Relaxed surfaces of Sr4MnTi3O12 (Im-3m)

Miller indices refer to the conventional cell with roughly a = 7.8 Å. A slab's termination, or an adsorbate's site, needn't be the most stable one. Unless it was free, the lattice is the bulk crystal's, which may come from another functional.

A (100) slab (4 Mn, 48 O, 16 Sr and 12 Ti atoms), relaxed in r2SCAN+U with the first 40 atoms held:
80
Lattice="10.9781 0 0 0 10.9781 0 0 0 21.2512" pbc="T T F"
Ti 0 0 8.406
Mn 5.489 0 8.406
O 1.372 1.372 8.406
O 4.137 1.352 8.406
O 6.841 1.352 8.406
O 9.606 1.372 8.406
Ti 2.745 2.745 8.406
Ti 8.234 2.745 8.406
O 1.352 4.137 8.406
O 4.117 4.117 8.406
O 6.861 4.117 8.406
O 9.626 4.137 8.406
Mn 0 5.489 8.406
Ti 5.489 5.489 8.406
O 1.352 6.841 8.406
O 9.626 6.841 8.406
O 4.117 6.861 8.406
O 6.861 6.861 8.406
Ti 2.745 8.234 8.406
Ti 8.234 8.234 8.406
O 1.372 9.606 8.406
O 4.137 9.626 8.406
O 6.841 9.626 8.406
O 9.606 9.606 8.406
Sr 2.745 0 10.346
O 5.489 0 10.317
Sr 8.234 0 10.346
Sr 0 2.745 10.346
O 2.745 2.745 10.346
Sr 5.489 2.745 10.346
O 8.234 2.745 10.346
O 0 5.489 10.317
Sr 2.745 5.489 10.346
Sr 8.234 5.489 10.346
Sr 0 8.234 10.346
O 2.745 8.234 10.346
Sr 5.489 8.234 10.346
O 8.234 8.234 10.346
O 0 0 10.376
O 5.489 5.489 10.376
O 5.488 0 6.518
O 2.744 2.743 6.476
O 8.235 2.743 6.476
O 0 5.489 6.518
O 5.489 5.488 6.492
O 2.746 8.233 6.476
O 8.233 8.232 6.476
O 0 10.977 6.492
Sr 2.765 0 6.667
Sr 8.214 0 6.667
Sr 5.489 2.725 6.668
Sr 0 2.764 6.667
Sr 2.725 5.489 6.667
Sr 8.254 5.489 6.667
Sr 0 8.214 6.668
Sr 5.489 8.253 6.667
O 1.35 1.397 12.22
O 9.597 1.392 12.209
Ti 2.733 2.665 12.199
Ti 8.284 2.708 12.199
O 4.139 4.187 12.21
O 6.81 4.177 12.195
Mn 5.487 5.431 12.155
Ti 0.043 5.465 12.169
O 4.108 6.881 12.21
O 6.84 6.886 12.22
Ti 2.795 8.197 12.199
Ti 8.222 8.154 12.199
O 1.322 9.666 12.195
O 9.628 9.676 12.21
Mn 10.976 10.92 12.155
Ti 5.531 10.954 12.169
O 4.096 1.407 12.255
O 6.838 1.404 12.271
O 1.36 4.149 12.252
O 9.578 4.144 12.272
O 1.349 6.893 12.271
O 9.585 6.896 12.255
O 4.089 9.634 12.271
O 6.848 9.637 12.252

A (100) slab (4 Mn, 48 O, 16 Sr and 12 Ti atoms), relaxed in r2SCAN+U with the first 16 atoms held:
80
Lattice="10.9781 0 0 0 10.9781 0 0 0 21.2512" pbc="T T F"
O 5.488 0 6.52
O 2.744 2.743 6.477
O 8.235 2.743 6.478
O 0 5.489 6.52
O 5.489 5.488 6.494
O 2.746 8.233 6.478
O 8.233 8.232 6.478
O 0 10.977 6.494
Sr 2.765 0 6.669
Sr 8.214 0 6.669
Sr 5.489 2.725 6.67
Sr 0 2.764 6.669
Sr 2.725 5.489 6.669
Sr 8.254 5.489 6.669
Sr 0 8.214 6.67
Sr 5.489 8.253 6.669
Ti 0.001 -0.001 8.359
Mn 5.489 0 8.389
O 6.838 1.35 8.405
O 1.372 1.376 8.416
O 4.138 1.351 8.399
O 9.603 1.375 8.409
Ti 2.748 2.741 8.367
Ti 8.233 2.741 8.367
O 1.348 4.14 8.403
O 4.113 4.117 8.425
O 6.863 4.116 8.419
O 9.628 4.141 8.409
Mn 0 5.488 8.389
Ti 5.49 5.488 8.358
O 1.349 6.839 8.405
O 9.627 6.84 8.399
O 4.114 6.864 8.409
O 6.861 6.865 8.416
Ti 2.744 8.23 8.367
Ti 8.237 8.23 8.367
O 1.373 9.605 8.419
O 4.139 9.63 8.409
O 6.837 9.629 8.403
O 9.602 9.606 8.425
O 5.485 0.008 10.363
O 10.973 0.035 10.405
O 2.737 2.744 10.387
O 8.239 2.743 10.389
O 5.484 5.524 10.405
O 10.974 5.498 10.363
O 2.749 8.232 10.389
O 8.226 8.233 10.387
Sr 0.004 2.727 10.525
Sr 2.762 5.474 10.535
Sr 8.221 5.472 10.541
Sr 5.493 8.216 10.525
Sr 2.732 10.961 10.541
Sr 8.251 10.963 10.535
Sr 5.493 2.755 10.555
Sr 0.004 8.244 10.554
Ti 2.736 2.693 12.229
Ti 8.265 2.702 12.232
Ti 0.016 5.462 12.207
Mn 5.491 5.459 12.194
Ti 2.775 8.191 12.232
Ti 8.225 8.182 12.229
Mn 0.002 10.948 12.194
Ti 5.505 10.951 12.207
O 1.354 1.383 12.292
O 4.106 1.401 12.319
O 6.854 1.399 12.34
O 9.61 1.382 12.282
O 1.366 4.14 12.315
O 9.592 4.14 12.337
O 4.146 4.176 12.272
O 6.818 4.172 12.258
O 1.365 6.888 12.34
O 4.12 6.871 12.282
O 6.842 6.871 12.292
O 9.595 6.89 12.319
O 4.103 9.629 12.337
O 6.855 9.629 12.316
O 1.328 9.661 12.257
O 9.635 9.665 12.272

A (100) slab (4 Mn, 48 O, 16 Sr and 12 Ti atoms), relaxed in r2SCAN+U with the first 24 atoms held:
80
Lattice="10.9781 0 0 0 10.9781 0 0 0 21.2512" pbc="T T F"
O 1.35 1.397 6.53
O 4.096 1.407 6.495
O 6.838 1.404 6.478
O 9.597 1.392 6.54
O 1.36 4.149 6.497
O 9.578 4.144 6.477
O 4.139 4.187 6.54
O 1.349 6.893 6.478
O 4.108 6.881 6.54
O 6.84 6.886 6.529
O 9.585 6.896 6.495
Ti 8.222 8.154 6.55
O 4.089 9.634 6.478
O 6.848 9.637 6.497
O 9.628 9.676 6.54
Ti 2.733 2.665 6.55
Ti 8.284 2.708 6.55
O 6.81 4.177 6.555
Mn 5.487 5.431 6.595
Ti 0.043 5.465 6.581
Ti 2.795 8.197 6.55
O 1.322 9.666 6.555
Mn 10.976 10.92 6.595
Ti 5.531 10.954 6.581
Sr 5.492 2.756 8.249
Sr 0.003 8.245 8.249
Sr 0.006 2.723 8.276
Sr 2.769 5.473 8.267
Sr 8.221 5.468 8.261
Sr 5.495 8.212 8.276
Sr 2.732 10.957 8.261
Sr 8.258 10.962 8.267
O 5.484 0.012 8.428
O 10.97 0.031 8.388
O 2.739 2.747 8.403
O 8.234 2.747 8.403
O 5.481 5.52 8.388
O 10.973 5.501 8.428
O 2.745 8.236 8.403
O 8.228 8.236 8.403
O 4.139 1.348 10.384
O 6.837 1.348 10.379
O 1.371 1.374 10.378
O 9.604 1.373 10.388
Ti 2.748 2.739 10.423
Ti 8.231 2.739 10.426
O 1.348 4.14 10.376
O 4.113 4.115 10.371
O 6.864 4.115 10.374
O 9.631 4.14 10.37
Mn 0.001 5.488 10.392
O 1.348 6.837 10.379
O 9.628 6.837 10.384
O 4.115 6.862 10.388
O 6.86 6.863 10.378
Ti 2.742 8.228 10.426
Ti 8.237 8.228 10.423
O 1.375 9.604 10.374
O 4.142 9.629 10.37
O 6.837 9.629 10.376
O 9.602 9.604 10.371
Mn 5.49 10.977 10.392
Ti 5.49 5.485 10.464
Ti 0.001 10.974 10.464
Sr 5.489 2.704 12.092
Sr 0.001 2.786 12.088
Sr 2.704 5.483 12.092
Sr 8.275 5.484 12.089
Sr 0 8.194 12.092
Sr 5.49 8.275 12.088
Sr 2.786 10.973 12.089
Sr 8.193 10.972 12.092
O 2.744 2.747 12.321
O 8.232 2.749 12.321
O 0 5.484 12.273
O 5.49 5.476 12.326
O 2.743 8.239 12.321
O 8.233 8.236 12.321
O 0.001 10.965 12.326
O 5.488 10.973 12.273

A (100) slab with H added as an adsorbate (1 H, 4 Mn, 48 O, 16 Sr and 12 Ti atoms, net moment 1 μB), relaxed in r2SCAN+U with the first 24 atoms held:
81
Lattice="10.9781 0 0 0 10.9781 0 0 0 21.2512" pbc="T T F"
O 1.35 1.397 6.53
O 4.096 1.407 6.495
O 6.838 1.404 6.478
O 9.597 1.392 6.54
O 1.36 4.149 6.497
O 9.578 4.144 6.477
O 4.139 4.187 6.54
O 1.349 6.893 6.478
O 4.108 6.881 6.54
O 6.84 6.886 6.529
O 9.585 6.896 6.495
Ti 8.222 8.154 6.55
O 4.089 9.634 6.478
O 6.848 9.637 6.497
O 9.628 9.676 6.54
Ti 2.733 2.665 6.55
Ti 8.284 2.708 6.55
O 6.81 4.177 6.555
Mn 5.487 5.431 6.595
Ti 0.043 5.465 6.581
Ti 2.795 8.197 6.55
O 1.322 9.666 6.555
Mn 10.976 10.92 6.595
Ti 5.531 10.954 6.581
Sr 0.005 2.757 8.248
Sr 0.004 8.231 8.2
Sr 2.754 10.952 8.222
Sr 8.237 10.958 8.23
Sr 5.494 2.754 8.259
Sr 2.769 5.472 8.277
Sr 8.221 5.465 8.27
Sr 5.495 8.211 8.284
O 5.48 0.021 8.433
O 2.703 2.708 8.433
O 8.275 2.709 8.434
O 5.483 5.521 8.382
O 10.967 5.5 8.433
O 2.726 8.257 8.422
O 8.252 8.258 8.43
O 10.949 0.096 8.631
O 4.116 4.116 10.339
O 6.862 4.117 10.343
Ti 10.974 0.016 10.363
O 6.842 1.348 10.403
O 4.13 1.351 10.409
O 1.346 4.146 10.383
O 9.633 4.14 10.393
Mn 0.003 5.497 10.4
Ti 5.49 5.485 10.435
O 1.346 6.846 10.382
O 9.627 6.847 10.4
O 4.116 6.863 10.356
O 6.861 6.862 10.357
Ti 2.742 8.229 10.44
Ti 8.241 8.222 10.443
O 4.136 9.635 10.375
O 6.833 9.632 10.378
Mn 5.484 10.976 10.401
Ti 2.755 2.738 10.457
Ti 8.227 2.745 10.475
O 1.359 9.625 10.548
O 1.355 1.37 10.641
O 9.612 9.628 10.585
O 9.617 1.365 10.682
Sr 5.482 2.74 12.111
Sr 0.02 2.886 12.134
Sr 2.741 5.493 12.096
Sr 8.242 5.497 12.106
Sr 0.016 8.161 12.143
Sr 5.487 8.241 12.092
Sr 8.106 10.942 12.127
Sr 2.824 10.946 12.15
O 0.007 5.496 12.286
O 5.486 5.482 12.305
O 2.812 8.176 12.336
O 8.148 8.18 12.347
O 5.485 10.964 12.287
O 2.819 2.855 12.355
O 8.137 2.855 12.365
O 0.15 10.785 12.92
H 10.961 10.972 13.847

A (100) slab with H added as an adsorbate (1 H, 4 Mn, 48 O, 16 Sr and 12 Ti atoms, net moment 1 μB), relaxed in r2SCAN+U with the first 24 atoms held:
81
Lattice="10.9781 0 0 0 10.9781 0 0 0 21.2512" pbc="T T F"
O 1.35 1.397 6.53
O 4.096 1.407 6.495
O 6.838 1.404 6.478
O 9.597 1.392 6.54
O 1.36 4.149 6.497
O 9.578 4.144 6.477
O 4.139 4.187 6.54
O 1.349 6.893 6.478
O 4.108 6.881 6.54
O 6.84 6.886 6.529
O 9.585 6.896 6.495
Ti 8.222 8.154 6.55
O 4.089 9.634 6.478
O 6.848 9.637 6.497
O 9.628 9.676 6.54
Ti 2.733 2.665 6.55
Ti 8.284 2.708 6.55
O 6.81 4.177 6.555
Mn 5.487 5.431 6.595
Ti 0.043 5.465 6.581
Ti 2.795 8.197 6.55
O 1.322 9.666 6.555
Mn 10.976 10.92 6.595
Ti 5.531 10.954 6.581
Sr 8.211 5.469 8.25
Sr 0.003 8.252 8.235
Sr 0.007 2.713 8.264
Sr 5.493 2.75 8.262
Sr 2.776 5.472 8.254
Sr 5.496 8.215 8.291
Sr 2.736 10.955 8.276
Sr 8.254 10.959 8.281
O 5.482 0.011 8.419
O 10.971 0.029 8.392
O 2.715 2.766 8.416
O 8.26 2.771 8.417
O 5.482 5.52 8.392
O 10.97 5.503 8.378
O 2.722 8.211 8.417
O 8.25 8.209 8.418
O 4.143 9.632 10.349
O 4.14 1.347 10.361
O 6.835 1.346 10.353
O 1.369 1.374 10.395
O 9.606 1.373 10.403
O 4.112 4.118 10.382
O 6.863 4.117 10.388
Mn 0 5.488 10.363
O 4.114 6.86 10.405
O 6.861 6.861 10.398
O 1.371 9.603 10.39
O 6.835 9.631 10.353
O 9.605 9.602 10.385
Mn 5.49 10.977 10.377
Ti 2.742 2.744 10.451
Ti 8.238 2.745 10.453
O 1.35 4.136 10.534
O 9.626 4.136 10.543
Ti 5.489 5.484 10.468
O 9.626 6.838 10.55
Ti 2.738 8.223 10.456
Ti 8.243 8.221 10.455
Ti 0.001 10.974 10.467
O 1.352 6.84 10.551
Sr 5.489 2.676 12.093
Sr 5.489 8.303 12.094
Sr 2.814 10.974 12.094
Sr 8.165 10.974 12.094
Sr 0.001 2.722 12.155
Sr 2.768 5.479 12.155
Sr 8.21 5.479 12.156
Sr 0.001 8.259 12.156
O 2.796 2.696 12.348
O 8.173 2.694 12.349
O 5.489 5.474 12.34
O 8.18 8.291 12.35
O 0.001 10.968 12.34
O 5.49 10.975 12.263
O 2.798 8.297 12.35
O 0.003 5.475 13.067
H 0.003 5.466 14.032

A (100) slab with H added as an adsorbate (1 H, 4 Mn, 48 O, 16 Sr and 12 Ti atoms, net moment 1 μB), relaxed in r2SCAN+U with the first 16 atoms held:
81
Lattice="10.9781 0 0 0 10.9781 0 0 0 21.2512" pbc="T T F"
O 5.488 0 6.52
O 2.744 2.743 6.477
O 8.235 2.743 6.478
O 0 5.489 6.52
O 5.489 5.488 6.494
O 2.746 8.233 6.478
O 8.233 8.232 6.478
O 0 10.977 6.494
Sr 2.765 0 6.669
Sr 8.214 0 6.669
Sr 5.489 2.725 6.67
Sr 0 2.764 6.669
Sr 2.725 5.489 6.669
Sr 8.254 5.489 6.669
Sr 0 8.214 6.67
Sr 5.489 8.253 6.669
O 6.838 1.349 8.414
O 1.37 1.375 8.438
O 4.128 1.351 8.437
O 9.606 1.372 8.433
Ti 2.749 2.754 8.36
Ti 8.227 2.753 8.36
O 1.348 4.136 8.373
O 4.102 4.096 8.419
O 6.879 4.103 8.406
O 9.638 4.131 8.413
Mn 0.007 5.482 8.394
Ti 5.492 5.489 8.425
O 1.344 6.84 8.422
O 9.634 6.833 8.441
O 4.096 6.871 8.414
O 6.876 6.877 8.41
Ti 2.752 8.23 8.36
Ti 8.227 8.228 8.363
O 1.374 9.606 8.421
O 4.138 9.631 8.411
O 6.843 9.635 8.394
O 9.61 9.601 8.428
Ti 0.001 10.975 8.355
Mn 5.492 10.977 8.39
O 5.489 5.485 10.308
O 2.659 2.832 10.442
O 8.226 2.762 10.403
O 0.074 5.391 10.394
O 2.748 8.23 10.402
O 8.208 8.246 10.398
O 0.002 10.966 10.417
O 5.5 10.962 10.355
Sr 8.27 0.018 10.524
Sr 10.963 2.708 10.483
Sr 5.513 2.818 10.537
Sr 2.827 5.519 10.514
Sr 8.154 5.489 10.549
Sr 5.485 8.169 10.539
Sr 0.009 8.279 10.516
Sr 2.717 10.965 10.533
Ti 8.234 2.771 12.246
Ti 10.927 5.585 12.218
Ti 2.776 8.249 12.245
Ti 8.199 8.263 12.23
Ti 5.532 10.967 12.18
Mn 10.975 10.976 12.212
O 1.325 1.34 12.312
O 9.631 1.343 12.28
O 4.107 1.375 12.289
O 6.847 1.356 12.328
Ti 2.837 2.696 12.264
O 6.857 4.1 12.346
O 1.389 6.78 12.328
O 4.119 6.888 12.339
O 9.622 6.859 12.279
O 1.338 9.6 12.29
O 4.104 9.623 12.329
O 6.855 9.611 12.325
O 9.619 9.62 12.294
O 4.036 4.127 12.359
O 9.618 4.093 12.368
Mn 5.487 5.506 12.417
O 6.89 6.877 12.357
O 1.244 3.981 12.804
H 0.581 3.347 13.119

A (100) slab with H added as an adsorbate (1 H, 4 Mn, 48 O, 16 Sr and 12 Ti atoms, net moment 1 μB), relaxed in r2SCAN+U with the first 16 atoms held:
81
Lattice="10.9781 0 0 0 10.9781 0 0 0 21.2512" pbc="T T F"
O 5.488 0 6.52
O 2.744 2.743 6.477
O 8.235 2.743 6.478
O 0 5.489 6.52
O 5.489 5.488 6.494
O 2.746 8.233 6.478
O 8.233 8.232 6.478
O 0 10.977 6.494
Sr 2.765 0 6.669
Sr 8.214 0 6.669
Sr 5.489 2.725 6.67
Sr 0 2.764 6.669
Sr 2.725 5.489 6.669
Sr 8.254 5.489 6.669
Sr 0 8.214 6.67
Sr 5.489 8.253 6.669
Mn 5.489 0 8.39
O 6.838 1.346 8.413
O 1.395 1.385 8.396
O 4.147 1.362 8.408
O 9.597 1.393 8.407
Ti 2.739 2.735 8.358
Ti 8.24 2.733 8.357
O 1.346 4.134 8.403
O 6.855 4.105 8.428
O 9.623 4.145 8.419
Mn 0.002 5.488 8.388
Ti 5.492 5.492 8.358
O 1.358 6.825 8.415
O 9.634 6.839 8.408
O 4.119 6.866 8.422
O 6.867 6.853 8.414
Ti 2.738 8.243 8.36
Ti 8.239 8.236 8.364
O 1.378 9.584 8.414
O 4.133 9.635 8.417
O 6.827 9.619 8.409
O 9.586 9.6 8.444
Ti 0.003 10.977 8.437
O 4.106 4.118 8.455
O 0.044 0.066 10.333
O 5.47 0.013 10.36
O 2.674 2.701 10.435
O 8.243 2.72 10.405
O 0.011 5.463 10.364
O 5.495 5.505 10.409
O 2.732 8.238 10.4
O 8.215 8.21 10.394
Sr 10.971 2.706 10.487
Sr 5.531 2.75 10.501
Sr 2.758 5.523 10.505
Sr 8.232 5.472 10.523
Sr 5.481 8.224 10.52
Sr 0.009 8.274 10.549
Sr 2.701 10.974 10.542
Sr 8.286 10.975 10.552
Ti 8.247 2.744 12.247
Ti 0.025 5.481 12.202
Mn 5.523 5.524 12.193
Ti 8.24 8.198 12.226
Ti 2.751 8.25 12.242
Ti 5.515 10.961 12.198
O 4.032 1.371 12.328
O 6.802 1.387 12.339
Ti 2.876 2.838 12.254
O 9.604 4.087 12.346
O 4.151 4.152 12.273
O 6.834 4.157 12.266
O 1.361 6.844 12.33
O 4.139 6.836 12.275
O 6.818 6.834 12.301
O 9.582 6.831 12.306
O 1.367 9.613 12.336
O 4.102 9.603 12.33
O 6.836 9.608 12.3
O 9.57 9.554 12.325
O 9.564 1.347 12.381
O 1.36 4.091 12.37
Mn 10.904 10.896 12.44
O 1.227 1.452 12.731
H 0.6 2.105 13.08

A (100) slab (4 Mn, 48 O, 16 Sr and 12 Ti atoms), relaxed in r2SCAN+U with the first 16 atoms held:
80
Lattice="10.9781 0 0 0 10.9781 0 0 0 21.2512" pbc="T T F"
O 5.488 0 6.52
O 2.744 2.743 6.477
O 8.235 2.743 6.478
O 0 5.489 6.52
O 5.489 5.488 6.494
O 2.746 8.233 6.478
O 8.233 8.232 6.478
O 0 10.977 6.494
Sr 2.765 0 6.669
Sr 8.214 0 6.669
Sr 5.489 2.725 6.67
Sr 0 2.764 6.669
Sr 2.725 5.489 6.669
Sr 8.254 5.489 6.669
Sr 0 8.214 6.67
Sr 5.489 8.253 6.669
Ti 0 0 8.429
Mn 5.489 0 8.39
O 6.838 1.348 8.416
O 1.393 1.383 8.414
O 4.147 1.355 8.41
O 9.593 1.392 8.413
Ti 2.737 2.739 8.36
Ti 8.24 2.739 8.36
O 1.349 4.138 8.409
O 4.113 4.118 8.435
O 6.858 4.111 8.426
O 9.621 4.148 8.417
Mn 0 5.49 8.39
Ti 5.489 5.489 8.359
O 1.357 6.829 8.415
O 9.63 6.839 8.409
O 4.12 6.864 8.427
O 6.866 6.857 8.434
Ti 2.738 8.24 8.36
Ti 8.239 8.239 8.36
O 1.386 9.585 8.412
O 4.142 9.628 8.417
O 6.832 9.621 8.409
O 9.586 9.592 8.417
O 0.002 0 10.311
O 5.491 -0.001 10.366
O 2.74 2.739 10.409
O 8.235 2.742 10.411
O 0.001 5.489 10.367
O 5.491 5.488 10.427
O 2.741 8.234 10.411
O 8.235 8.234 10.41
Sr 2.686 0 10.531
Sr 8.292 0.001 10.533
Sr -0.001 2.687 10.532
Sr 5.488 2.764 10.516
Sr 2.763 5.489 10.516
Sr 8.214 5.489 10.515
Sr 5.488 8.215 10.515
Sr 0 8.293 10.531
Ti 2.723 2.72 12.247
Ti 8.254 2.723 12.248
Ti 0 5.487 12.2
Mn 5.489 5.489 12.222
Ti 2.721 8.255 12.249
Ti 8.257 8.253 12.246
Ti 5.491 10.975 12.2
O 4.124 1.38 12.329
O 9.593 1.385 12.349
O 1.38 4.125 12.329
O 9.599 4.128 12.349
O 4.153 4.152 12.326
O 6.827 4.151 12.316
O 4.152 6.825 12.315
O 6.825 6.824 12.329
O 9.597 6.855 12.33
O 4.128 9.598 12.349
O 6.853 9.599 12.329
Mn -0.001 0.001 12.414
O 1.384 1.384 12.363
O 6.851 1.38 12.351
O 1.38 6.851 12.353
O 1.385 9.593 12.35
O 9.595 9.594 12.358
